Relaxed structures: Ba2CdTeO6

Biaxial strain was applied to Ba2CdTeO6 in the (0001) plane. Positive strain is tensile. Indices refer to the conventional cell of the ordered crystal (R-3). On the cubic axes of the simpler crystal in which O and Te aren't told apart, (0001) is of the type {111}. The atoms and the rest of the lattice relaxed, so that the only stress is the imposed one.

Ba2CdTeO6 (R-3), relaxed in r2SCAN+D3(BJ)-ATM:
{"group": "R-3", "cell": {"a": 5.91, "c": 14.437}, "sites": [["Ba", "6c", 0, 0, 0.25], ["Cd", "3a", 0, 0, 0], ["O", "18f", 0.0263, 0.4938, 0.2437], ["Te", "3b", 0, 0, 0.5]]}

Ba2CdTeO6 (R-3), +1.2% biaxial strain in the (0001) plane, relaxed in r2SCAN:
{"group": "R-3", "cell": {"a": 5.997, "c": 14.334}, "sites": [["Ba", "6c", 0, 0, 0.2502], ["Cd", "3a", 0, 0, 0], ["O", "18f", 0.0296, 0.4874, 0.2444], ["Te", "3b", 0, 0, 0.5]]}

Ba2CdTeO6 (R-3), +1.2% biaxial strain in the (0001) plane, relaxed in PBEsol:
{"group": "R-3", "cell": {"a": 5.99, "c": 14.2}, "sites": [["Ba", "6c", 0, 0, 0.2504], ["Cd", "3a", 0, 0, 0], ["O", "18f", 0.0294, 0.4729, 0.2454], ["Te", "3b", 0, 0, 0.5]]}

Ba2CdTeO6 (R-3), +1.2% biaxial strain in the (0001) plane, relaxed in r2SCAN+D3(BJ)-ATM:
{"group": "R-3", "cell": {"a": 5.981, "c": 14.294}, "sites": [["Ba", "6c", 0, 0, 0.2501], ["Cd", "3a", 0, 0, 0], ["O", "18f", 0.0292, 0.4877, 0.2445], ["Te", "3b", 0, 0, 0.5]]}

Ba2CdTeO6 (R-3), +2.4% biaxial strain in the (0001) plane, relaxed in r2SCAN:
{"group": "R-3", "cell": {"a": 6.068, "c": 14.205}, "sites": [["Ba", "6c", 0, 0, 0.2503], ["Cd", "3a", 0, 0, 0], ["O", "18f", 0.0324, 0.483, 0.2451], ["Te", "3b", 0, 0, 0.5]]}

Ba2CdTeO6 (R-3), +2.4% biaxial strain in the (0001) plane, relaxed in PBEsol:
{"group": "R-3", "cell": {"a": 6.061, "c": 14.072}, "sites": [["Ba", "6c", 0, 0, 0.2505], ["Cd", "3a", 0, 0, 0], ["O", "18f", 0.0322, 0.4707, 0.2462], ["Te", "3b", 0, 0, 0.5]]}

Ba2CdTeO6 (R-3), +2.4% biaxial strain in the (0001) plane, relaxed in r2SCAN+D3(BJ)-ATM:
{"group": "R-3", "cell": {"a": 6.052, "c": 14.165}, "sites": [["Ba", "6c", 0, 0, 0.2502], ["Cd", "3a", 0, 0, 0], ["O", "18f", 0.0319, 0.4837, 0.2452], ["Te", "3b", 0, 0, 0.5]]}

Ba2CdTeO6 (R-3), +3.6% biaxial strain in the (0001) plane, relaxed in r2SCAN:
{"group": "R-3", "cell": {"a": 6.139, "c": 14.094}, "sites": [["Ba", "6c", 0, 0, 0.2505], ["Cd", "3a", 0, 0, 0], ["O", "18f", 0.035, 0.4809, 0.2458], ["Te", "3b", 0, 0, 0.5]]}

Ba2CdTeO6 (R-3), +3.6% biaxial strain in the (0001) plane, relaxed in PBEsol:
{"group": "R-3", "cell": {"a": 6.132, "c": 13.955}, "sites": [["Ba", "6c", 0, 0, 0.2507], ["Cd", "3a", 0, 0, 0], ["O", "18f", 0.035, 0.4692, 0.2469], ["Te", "3b", 0, 0, 0.5]]}

Ba2CdTeO6 (R-3), +3.6% biaxial strain in the (0001) plane, relaxed in r2SCAN+D3(BJ)-ATM:
{"group": "R-3", "cell": {"a": 6.123, "c": 14.05}, "sites": [["Ba", "6c", 0, 0, 0.2503], ["Cd", "3a", 0, 0, 0], ["O", "18f", 0.0346, 0.4811, 0.2459], ["Te", "3b", 0, 0, 0.5]]}

Ba2CdTeO6 (R-3), +3.6% biaxial strain in the (0001) plane, other dimensions held, relaxed in r2SCAN:
{"group": "R-3", "cell": {"a": 6.139, "c": 14.475}, "sites": [["Ba", "6c", 0, 0, 0.2511], ["Cd", "3a", 0, 0, 0], ["O", "18f", 0.0342, 0.4834, 0.2444], ["Te", "3b", 0, 0, 0.5]]}

Ba2CdTeO6 (R-3), +3.6% biaxial strain in the (0001) plane, other dimensions held, relaxed in PBEsol:
{"group": "R-3", "cell": {"a": 6.132, "c": 14.345}, "sites": [["Ba", "6c", 0, 0, 0.2516], ["Cd", "3a", 0, 0, 0], ["O", "18f", 0.0343, 0.4703, 0.2455], ["Te", "3b", 0, 0, 0.5]]}

Ba2CdTeO6 (R-3), +3.6% biaxial strain in the (0001) plane, other dimensions held, relaxed in r2SCAN+D3(BJ)-ATM:
{"group": "R-3", "cell": {"a": 6.123, "c": 14.437}, "sites": [["Ba", "6c", 0, 0, 0.2509], ["Cd", "3a", 0, 0, 0], ["O", "18f", 0.0336, 0.4837, 0.2445], ["Te", "3b", 0, 0, 0.5]]}
